Relaxed surfaces of CsHg3Bi (I4mm)

Miller indices refer to the conventional cell with roughly a = 5.0 Å, c = 13.0 Å. A slab's termination, or an adsorbate's site, needn't be the most stable one. Unless it was free, the lattice is the bulk crystal's, which may come from another functional.

A (105) slab (12 Bi, 12 Cs and 36 Hg atoms), relaxed in r2SCAN+rVV10 with the first 22 atoms held:
60
Lattice="10.4897 0 0 -2.6224 14.4078 0 0 0 29.4224" pbc="T T F"
Cs 2.622 4.844 12.537
Cs 7.867 4.844 12.537
Bi 0 7.84 12.789
Bi 5.245 7.84 12.789
Hg 0 10.887 13.153
Hg 5.245 10.887 13.153
Hg 2.622 8.501 14.24
Hg 7.867 8.501 14.24
Hg 2.622 11.476 14.445
Hg 7.867 11.476 14.445
Cs 2.622 0.07 14.711
Cs 7.867 0.07 14.711
Bi 0 3.066 14.962
Bi 5.245 3.066 14.962
Hg 0 6.114 15.327
Hg 5.245 6.114 15.327
Hg 2.622 3.727 16.414
Hg 7.867 3.727 16.414
Hg 2.622 6.702 16.619
Hg 7.867 6.702 16.619
Cs 0 9.705 16.885
Cs 5.245 9.705 16.885
Cs 0.002 0.1 8.113
Bi 2.529 3.177 8.494
Bi 7.957 3.151 8.481
Hg 7.887 6.319 8.839
Hg 5.247 3.732 8.894
Hg 2.605 6.351 8.867
Hg 5.256 6.528 10.097
Hg 3.119 0.982 10.184
Hg 7.369 0.973 10.194
Hg -0.008 3.572 10.159
Hg -0.01 6.487 10.168
Cs 7.871 9.695 10.421
Cs 2.621 9.767 10.404
Bi -0.013 12.634 10.544
Bi 5.263 12.626 10.549
Hg 7.87 13.221 11.85
Hg 5.245 1.828 12.184
Hg 2.622 13.311 12.206
Hg 0.001 1.639 12.252
Bi 2.62 12.717 17.191
Bi 7.872 12.784 17.237
Hg 0.001 1.511 17.648
Hg 5.262 1.427 17.693
Hg 5.135 13.618 18.729
Hg 0.118 13.558 18.799
Hg 2.617 2.064 18.88
Hg 7.892 2.115 18.906
Cs 5.239 4.837 18.976
Cs 0.009 4.966 19.072
Hg 2.521 10.663 19.163
Hg 7.967 10.69 19.19
Bi 2.499 7.859 19.606
Bi 7.992 7.865 19.56
Hg 5.251 8.175 20.149
Hg 5.222 11.277 20.47
Hg 0.025 11.315 20.765
Cs 7.866 14.279 21.122
Hg -0.02 8.589 21.899
